Relaxed structures: Cmcm ScGe(010) on Amm2 SrNb6O16(010)

4 cells of ScGe(010) on 1 of SrNb6O16(010), with [100] along [100]; the film is strained by −1.5% and −3.8% in the plane and +1.2% along its normal. The learned potential PET-MAD placed the film on the substrate, for up to three pairs of terminations. DFT then relaxed up to 6 Å on each side of the interface, with the rest of the substrate held and the rest of the film rigid, and the same atoms of each slab alone.

The interface (24 Ge, 24 Nb, 64 O, 24 Sc and 4 Sr atoms), relaxed in r2SCAN+rVV10:
140
Lattice="3.8582 0 0 0 14.8051 0 0 0 48" pbc="T T F"
O 1.882 4.424 6.755
O 3.836 2.37 7.467
Nb 1.953 2.936 7.828
O 1.902 7.828 7.928
O 3.797 5.824 7.958
Nb 1.774 5.99 8.128
O 1.893 13.293 8.262
Sr 3.81 14.705 8.634
O 1.887 1.362 9.151
O 1.929 4.085 9.262
O 1.918 10.433 9.256
Nb 2.066 8.612 9.759
Nb 1.869 12.247 9.774
O 0.017 8.449 9.878
O 3.827 12.462 9.925
O 1.898 6.43 10.046
O 3.808 1.2 10.936
O 1.911 14.034 11.035
Nb 1.783 1.202 11.145
Nb 2.027 4.875 11.318
O 0.012 5.118 11.372
O 1.937 3.054 11.704
O 1.924 8.689 11.729
O 1.924 11.685 11.836
O 1.929 0.619 13.073
O 1.929 5.731 13.073
Sr 0 7.399 13.073
O 0 9.996 13.073
Nb 1.929 10.228 13.073
O 0 13.265 13.073
Nb 1.929 13.394 13.073
O 1.929 8.649 14.387
O 1.929 11.663 14.361
O 1.929 3.175 14.588
O 0 5.337 14.843
O 0 1.27 15.001
Nb 1.929 1.252 14.995
Nb 1.929 4.996 14.95
O 1.929 13.993 15.061
O 1.929 6.59 16.245
O 0 8.672 16.304
Nb 1.929 8.655 16.311
Nb 1.929 12.399 16.355
O 0 12.739 16.463
O 1.929 10.578 16.717
O 1.929 1.247 16.918
O 1.929 4.261 16.944
O 0 2.594 18.232
Nb 1.929 2.825 18.232
O 0 5.863 18.232
Nb 1.929 5.992 18.232
O 1.929 8.021 18.232
O 1.929 13.133 18.232
Sr 0 14.802 18.232
O 1.929 1.247 19.546
O 1.929 4.261 19.52
O 1.929 10.578 19.747
O 0 12.739 20.001
Nb 1.929 12.399 20.109
O 1.929 6.59 20.219
O 0 8.672 20.16
Nb 1.929 8.655 20.153
O 1.929 13.993 21.403
O 0 1.27 21.462
Nb 1.929 1.252 21.469
Nb 1.929 4.996 21.513
O 0 5.337 21.621
O 1.941 3.169 21.767
O 1.92 8.561 22.075
O 1.929 11.677 22.088
O 3.837 9.997 23.334
Nb 2.049 13.367 23.345
O 1.958 0.623 23.446
Sr 3.841 7.398 23.352
Nb 1.889 10.168 23.38
O 0.007 13.327 23.425
O 1.92 5.473 23.548
O 1.734 2.884 24.328
O 1.9 8.633 24.632
O 1.928 11.676 24.616
Nb 1.862 4.516 25.297
Nb 1.858 1.244 25.355
O 1.857 14.046 25.361
O 3.781 1.295 25.969
O 3.783 4.535 25.971
O 1.843 6.338 26.189
Nb 1.854 12.375 26.544
Nb 1.856 8.349 26.609
O 3.788 8.33 26.65
O 1.868 2.874 26.777
O 3.788 12.471 26.791
O 1.854 10.373 26.92
Sc 3.777 6.213 27.457
Sc 3.791 2.787 27.653
Sc 3.782 10.243 28.075
Sc 3.777 13.97 28.417
Ge 1.851 1.004 29.022
Ge 1.849 4.827 29.059
Ge 1.856 8.204 29.166
Ge 1.854 12.167 29.233
Ge 1.847 2.885 30.659
Ge 1.849 10.243 30.805
Ge 1.846 14.039 30.85
Ge 1.849 6.509 30.92
Sc 3.777 4.685 31.248
Sc 3.776 1.09 31.275
Sc 3.778 8.391 31.291
Sc 3.777 12.114 31.332
Sc 1.847 2.892 33.559
Sc 1.847 6.594 33.559
Sc 1.847 10.295 33.559
Sc 1.847 13.996 33.559
Ge 3.776 1.043 34.069
Ge 3.776 4.744 34.069
Ge 3.776 8.445 34.069
Ge 3.776 12.146 34.069
Ge 3.775 2.893 35.881
Ge 3.775 6.594 35.881
Ge 3.775 10.295 35.881
Ge 3.775 13.996 35.881
Sc 1.846 1.042 36.389
Sc 1.846 4.743 36.389
Sc 1.846 8.445 36.389
Sc 1.846 12.146 36.389
Sc 3.778 2.89 38.64
Sc 3.778 6.592 38.64
Sc 3.778 10.293 38.64
Sc 3.778 13.994 38.64
Ge 1.846 1.04 39.132
Ge 1.846 4.742 39.132
Ge 1.846 8.443 39.132
Ge 1.846 12.144 39.132
Ge 1.851 2.892 41.026
Ge 1.851 6.593 41.026
Ge 1.851 10.295 41.026
Ge 1.851 13.996 41.026
Sc 3.778 1.042 41.319
Sc 3.778 4.743 41.319
Sc 3.778 8.445 41.319
Sc 3.778 12.146 41.319

The slab of Amm2 SrNb6O16(010) alone (24 Nb, 64 O and 4 Sr atoms), relaxed in r2SCAN+rVV10:
92
Lattice="3.8582 0 0 0 14.8051 0 0 0 34.56" pbc="T T F"
O 1.882 4.424 6.88
O 3.836 2.37 7.592
Nb 1.953 2.936 7.954
O 3.797 5.824 8.083
O 1.902 7.828 8.053
Nb 1.774 5.99 8.254
O 1.893 13.293 8.387
Sr 3.81 14.705 8.759
O 1.887 1.362 9.276
O 1.929 4.085 9.387
O 1.918 10.433 9.381
Nb 2.066 8.612 9.884
Nb 1.869 12.247 9.899
O 0.017 8.449 10.003
O 3.827 12.462 10.05
O 1.898 6.43 10.171
O 3.808 1.2 11.061
O 1.911 14.034 11.16
Nb 1.783 1.202 11.27
Nb 2.027 4.875 11.443
O 0.012 5.118 11.497
O 1.937 3.054 11.829
O 1.924 8.689 11.853
O 1.924 11.685 11.961
O 1.929 0.619 13.199
O 1.929 5.731 13.199
Sr 0 7.399 13.199
O 0 9.996 13.199
Nb 1.929 10.228 13.199
O 0 13.265 13.199
Nb 1.929 13.394 13.199
O 1.929 8.649 14.512
O 1.929 11.663 14.487
O 1.929 3.175 14.713
O 0 5.337 14.968
O 0 1.27 15.126
Nb 1.929 1.252 15.12
Nb 1.929 4.996 15.075
O 1.929 13.993 15.186
O 1.929 6.59 16.37
O 0 8.672 16.429
Nb 1.929 8.655 16.436
Nb 1.929 12.399 16.48
O 0 12.739 16.588
O 1.929 10.578 16.842
O 1.929 1.247 17.043
O 1.929 4.261 17.069
O 0 2.594 18.357
Nb 1.929 2.825 18.357
O 0 5.863 18.357
Nb 1.929 5.992 18.357
O 1.929 8.021 18.357
O 1.929 13.133 18.357
Sr 0 14.802 18.357
O 1.929 4.261 19.645
O 1.929 1.247 19.671
O 1.929 10.578 19.872
O 0 12.739 20.126
Nb 1.929 12.399 20.234
O 1.929 6.59 20.344
O 0 8.672 20.285
Nb 1.929 8.655 20.278
O 1.929 13.993 21.528
O 0 1.27 21.587
Nb 1.929 1.252 21.594
Nb 1.929 4.996 21.638
O 0 5.337 21.746
O 1.93 3.189 22.011
O 1.919 8.693 22.229
O 1.931 11.631 22.226
Sr 0.008 7.378 23.392
O 1.9 0.648 23.518
O 1.939 5.78 23.462
Nb 1.999 10.269 23.472
O 3.852 13.228 23.526
O 3.854 9.976 23.626
Nb 1.831 13.559 23.559
O 1.865 11.658 24.84
O 1.904 8.601 24.932
O 0.019 5.587 25.207
Nb 1.948 5.224 25.431
O 0.018 1.43 25.521
O 1.967 13.983 25.55
O 1.949 3.486 25.822
Nb 1.952 1.318 25.922
Nb 1.866 12.3 26.665
O 1.963 6.552 26.84
Nb 1.877 8.482 26.759
O 1.983 10.493 27.136
O 0.06 12.559 27.128
O 0.027 8.519 27.185
O 1.949 1.032 27.601

The strained slab of Cmcm ScGe(010) alone (24 Ge and 24 Sc atoms), relaxed in r2SCAN+rVV10:
48
Lattice="3.8582 0 0 0 14.8051 0 0 0 25.92" pbc="T T F"
Sc 3.75 2.829 6.614
Sc 3.75 6.53 6.614
Sc 3.75 10.231 6.614
Sc 3.75 13.932 6.614
Ge 1.821 0.978 6.873
Ge 1.821 4.679 6.873
Ge 1.821 8.381 6.873
Ge 1.821 12.082 6.873
Ge 1.821 2.828 8.793
Ge 1.821 6.53 8.793
Ge 1.821 10.231 8.793
Ge 1.821 13.932 8.793
Sc 3.75 0.978 9.286
Sc 3.75 4.679 9.286
Sc 3.75 8.38 9.286
Sc 3.75 12.082 9.286
Sc 1.82 2.827 11.549
Sc 1.82 6.528 11.549
Sc 1.82 10.229 11.549
Sc 1.82 13.931 11.549
Ge 3.748 0.977 12.059
Ge 3.748 4.678 12.059
Ge 3.748 8.38 12.059
Ge 3.748 12.081 12.059
Ge 3.748 2.827 13.871
Ge 3.748 6.529 13.871
Ge 3.748 10.23 13.871
Ge 3.748 13.931 13.871
Sc 1.819 0.977 14.379
Sc 1.819 4.678 14.379
Sc 1.819 8.379 14.379
Sc 1.819 12.08 14.379
Sc 3.751 2.825 16.63
Sc 3.751 6.526 16.63
Sc 3.751 10.227 16.63
Sc 3.751 13.929 16.63
Ge 1.819 0.975 17.122
Ge 1.819 4.676 17.122
Ge 1.819 8.378 17.122
Ge 1.819 12.079 17.122
Ge 1.823 2.827 19.016
Ge 1.823 6.528 19.016
Ge 1.823 10.229 19.016
Ge 1.823 13.93 19.016
Sc 3.751 0.977 19.309
Sc 3.751 4.678 19.309
Sc 3.751 8.379 19.309
Sc 3.751 12.08 19.309

The interface (24 Ge, 24 Nb, 64 O, 24 Sc and 4 Sr atoms), relaxed in r2SCAN+rVV10:
140
Lattice="3.8582 0 0 0 14.8051 0 0 0 48" pbc="T T F"
O 1.938 1.073 6.591
O 0.021 8.468 7.118
O 1.962 10.428 7.084
O 0.031 12.49 7.162
O 1.95 6.51 7.401
Nb 1.921 8.445 7.536
Nb 1.836 12.226 7.629
Nb 1.938 1.299 8.276
O 1.939 3.468 8.466
O 0.01 1.399 8.682
O 1.956 13.978 8.679
Nb 1.943 5.21 8.838
O 0.012 5.585 9.052
O 1.925 8.556 9.357
O 1.854 11.618 9.427
O 1.892 0.66 10.746
O 3.855 9.961 10.669
O 3.853 13.252 10.725
Nb 1.828 13.599 10.692
O 1.935 5.748 10.804
Nb 1.989 10.249 10.838
Sr 0.005 7.36 10.89
O 1.917 8.662 12.045
O 1.933 11.624 12.044
O 1.929 3.175 12.279
O 0 5.337 12.533
Nb 1.929 4.996 12.641
O 0 1.27 12.692
Nb 1.929 1.252 12.685
O 1.929 13.993 12.751
O 1.929 6.59 13.935
O 0 8.672 13.995
Nb 1.929 8.655 14.001
Nb 1.929 12.399 14.046
O 0 12.739 14.153
O 1.929 10.578 14.408
O 1.929 1.247 14.609
O 1.929 4.261 14.634
O 0 2.594 15.922
Nb 1.929 2.825 15.922
O 0 5.863 15.922
Nb 1.929 5.992 15.922
O 1.929 8.021 15.922
O 1.929 13.133 15.922
Sr 0 14.802 15.922
O 1.929 1.247 17.236
O 1.929 4.261 17.21
O 1.929 10.578 17.437
O 0 12.739 17.692
Nb 1.929 8.655 17.844
Nb 1.929 12.399 17.799
O 1.929 6.59 17.91
O 0 8.672 17.85
O 1.929 13.993 19.094
O 0 1.27 19.153
Nb 1.929 1.252 19.16
Nb 1.929 4.996 19.204
O 0 5.337 19.312
O 1.929 3.175 19.566
O 1.929 8.649 19.767
O 1.929 11.663 19.793
O 1.929 0.619 21.081
O 1.929 5.731 21.081
Sr 0 7.399 21.081
O 0 9.996 21.081
Nb 1.929 10.228 21.081
O 0 13.265 21.081
Nb 1.929 13.394 21.081
O 1.929 11.671 22.317
O 1.927 3.143 22.456
O 1.931 8.727 22.549
Nb 1.923 4.923 22.932
O 0 5.263 22.905
Nb 1.927 1.267 22.965
O 3.857 1.225 23.127
O 1.928 14.041 23.13
O 1.93 6.615 24.2
O 3.855 12.436 24.224
Nb 1.924 12.305 24.337
Nb 1.94 8.69 24.446
O 1.928 1.481 24.947
O 0.003 8.574 24.893
O 1.928 10.498 24.941
O 1.928 4.248 24.982
Sr 3.856 14.732 25.385
O 1.926 13.297 25.89
Nb 1.932 5.949 26.045
Nb 1.931 2.643 26.516
O 1.931 8.015 26.45
O 0.003 6.134 26.56
O 0.001 2.248 26.801
Sc 0.003 8.213 27.315
O 1.932 4.49 27.402
Sc 0.004 4.874 28.476
Sc 0.008 12.082 28.544
Sc 0.006 1.13 28.661
Ge 1.936 13.979 28.929
Ge 1.936 10.153 28.957
Ge 1.934 6.847 29.209
Ge 1.934 2.845 29.358
Ge 1.936 12.152 30.82
Ge 1.935 4.827 30.882
Ge 1.936 0.974 30.956
Ge 1.936 8.536 30.952
Sc 0.007 10.328 31.335
Sc 0.006 2.906 31.44
Sc 0.006 6.689 31.377
Sc 0.007 13.933 31.388
Sc 1.936 1.058 33.649
Sc 1.936 4.759 33.649
Sc 1.936 8.46 33.649
Sc 1.936 12.161 33.649
Ge 0.006 2.909 34.159
Ge 0.006 6.611 34.159
Ge 0.006 10.312 34.159
Ge 0.006 14.013 34.159
Ge 0.005 1.058 35.971
Ge 0.005 4.759 35.971
Ge 0.005 8.46 35.971
Ge 0.005 12.162 35.971
Sc 1.935 2.909 36.479
Sc 1.935 6.61 36.479
Sc 1.935 10.311 36.479
Sc 1.935 14.012 36.479
Sc 0.009 1.056 38.73
Sc 0.009 4.757 38.73
Sc 0.009 8.458 38.73
Sc 0.009 12.159 38.73
Ge 1.935 2.907 39.222
Ge 1.935 6.608 39.222
Ge 1.935 10.31 39.222
Ge 1.935 14.011 39.222
Ge 1.94 1.057 41.116
Ge 1.94 4.759 41.116
Ge 1.94 8.46 41.116
Ge 1.94 12.161 41.116
Sc 0.009 2.909 41.409
Sc 0.009 6.61 41.409
Sc 0.009 10.311 41.409
Sc 0.009 14.012 41.409

The slab of Amm2 SrNb6O16(010) alone (24 Nb, 64 O and 4 Sr atoms), relaxed in r2SCAN+rVV10:
92
Lattice="3.8582 0 0 0 14.8051 0 0 0 34.56" pbc="T T F"
O 1.938 1.073 6.878
O 0.021 8.468 7.405
O 1.962 10.428 7.371
O 0.031 12.49 7.449
O 1.95 6.51 7.688
Nb 1.921 8.445 7.822
Nb 1.836 12.226 7.916
Nb 1.938 1.299 8.563
O 1.939 3.468 8.753
O 0.01 1.399 8.969
O 1.956 13.978 8.966
Nb 1.943 5.21 9.125
O 0.012 5.585 9.339
O 1.925 8.556 9.643
O 1.854 11.618 9.714
O 1.892 0.66 11.033
O 3.855 9.961 10.956
O 3.853 13.252 11.011
Nb 1.828 13.599 10.979
O 1.935 5.748 11.091
Nb 1.989 10.249 11.125
Sr 0.005 7.36 11.177
O 1.917 8.662 12.332
O 1.933 11.624 12.331
O 1.929 3.175 12.566
O 0 5.337 12.82
Nb 1.929 4.996 12.928
O 0 1.27 12.979
Nb 1.929 1.252 12.972
O 1.929 13.993 13.038
O 1.929 6.59 14.222
O 0 8.672 14.282
Nb 1.929 8.655 14.288
Nb 1.929 12.399 14.333
O 0 12.739 14.44
O 1.929 10.578 14.695
O 1.929 1.247 14.896
O 1.929 4.261 14.921
O 0 2.594 16.209
Nb 1.929 2.825 16.209
O 0 5.863 16.209
Nb 1.929 5.992 16.209
O 1.929 8.021 16.209
O 1.929 13.133 16.209
Sr 0 14.802 16.209
O 1.929 1.247 17.523
O 1.929 4.261 17.497
O 1.929 10.578 17.724
O 0 12.739 17.979
O 0 8.672 18.137
Nb 1.929 8.655 18.13
Nb 1.929 12.399 18.086
O 1.929 6.59 18.197
O 0 1.27 19.44
Nb 1.929 1.252 19.447
O 1.929 13.993 19.381
Nb 1.929 4.996 19.491
O 0 5.337 19.599
O 1.929 3.175 19.853
O 1.929 8.649 20.054
O 1.929 11.663 20.08
O 1.929 0.619 21.368
O 1.929 5.731 21.368
Sr 0 7.399 21.368
O 0 9.996 21.368
Nb 1.929 10.228 21.368
O 0 13.265 21.368
Nb 1.929 13.394 21.368
O 1.934 11.683 22.601
O 1.924 3.063 22.746
O 1.933 8.681 22.707
Nb 1.853 4.878 23.132
O 3.851 5.133 23.076
Nb 2.057 1.194 23.306
O 1.945 14.026 23.393
O 0.043 1.183 23.494
O 1.954 6.446 24.401
O 0.029 12.474 24.501
O 3.839 8.453 24.573
Nb 1.794 8.598 24.674
Nb 1.99 12.248 24.666
O 1.935 4.088 25.173
O 1.937 10.424 25.169
O 1.962 1.356 25.288
Sr 0.041 14.706 25.861
O 1.962 13.284 26.182
Nb 2.073 5.989 26.326
O 0.052 5.802 26.463
O 1.955 7.819 26.532
Nb 1.913 2.939 26.609
O 0.025 2.37 26.965
O 1.969 4.416 27.692
